Relaxed crystal structures

PbHfO3 (Pm-3m), relaxed in PBE:
{"group": "Pm-3m", "cell": {"a": 4.166}, "sites": [["Pb", "1a", 0, 0, 0], ["Hf", "1b", 0.5, 0.5, 0.5], ["O", "3c", 0, 0.5, 0.5]]}

Pb2OF2 (P42/nmc), relaxed in PBE:
{"group": "P4_2/nmc", "origin": 1, "cell": {"a": 8.406, "c": 5.855}, "sites": [["Pb", "8g", 0, 0.2807, 0.206], ["O", "4d", 0, 0.5, -0.069], ["F", "8f", 0.2824, 0.2824, 0]]}

PbHfO3 (Pnma), relaxed in PBE:
{"group": "Pnma", "cell": {"a": 5.87, "b": 8.283, "c": 5.857}, "sites": [["Pb", "4c", 0.0152, 0.25, 0.9943], ["Hf", "4b", 0, 0, 0.5], ["O", "4c", 0.4913, 0.25, 0.0645], ["O", "8d", 0.2801, 0.034, 0.7196]]}

PbHfO3 (Pna21), relaxed in PBE:
{"group": "Pna2_1", "cell": {"a": 5.868, "b": 5.847, "c": 8.419}, "sites": [["Pb", "4a", 0.0249, 1.0085, 0.284], ["Hf", "4a", -0.0013, 0.4986, 0.0111], ["O", "4a", 0.4874, 0.0441, 0.2514], ["O", "4a", 0.2882, 0.7133, 0.0087], ["O", "4a", 0.2773, 0.7213, 0.4717]]}

PbLu2O4 (Cmcm), relaxed in PBE:
{"group": "Cmcm", "cell": {"a": 3.358, "b": 11.036, "c": 11.26}, "sites": [["Pb", "4c", 0, 0.3943, 0.25], ["Lu", "8f", 0, 0.1352, 0.0702], ["O", "4b", 0, 0.5, 0], ["O", "4c", 0, 0.052, 0.25], ["O", "8f", 0, 0.241, 0.6018]]}

PbHfO3 (Ima2), relaxed in PBE:
{"group": "Ima2", "cell": {"a": 8.274, "b": 5.9, "c": 5.956}, "sites": [["Pb", "4b", 0.25, 0.9919, 0.075], ["Hf", "4a", 0, 0, 0.5278], ["O", "4b", 0.25, 0.0498, 0.4885], ["O", "8c", 0.0282, 0.7596, 0.2519]]}
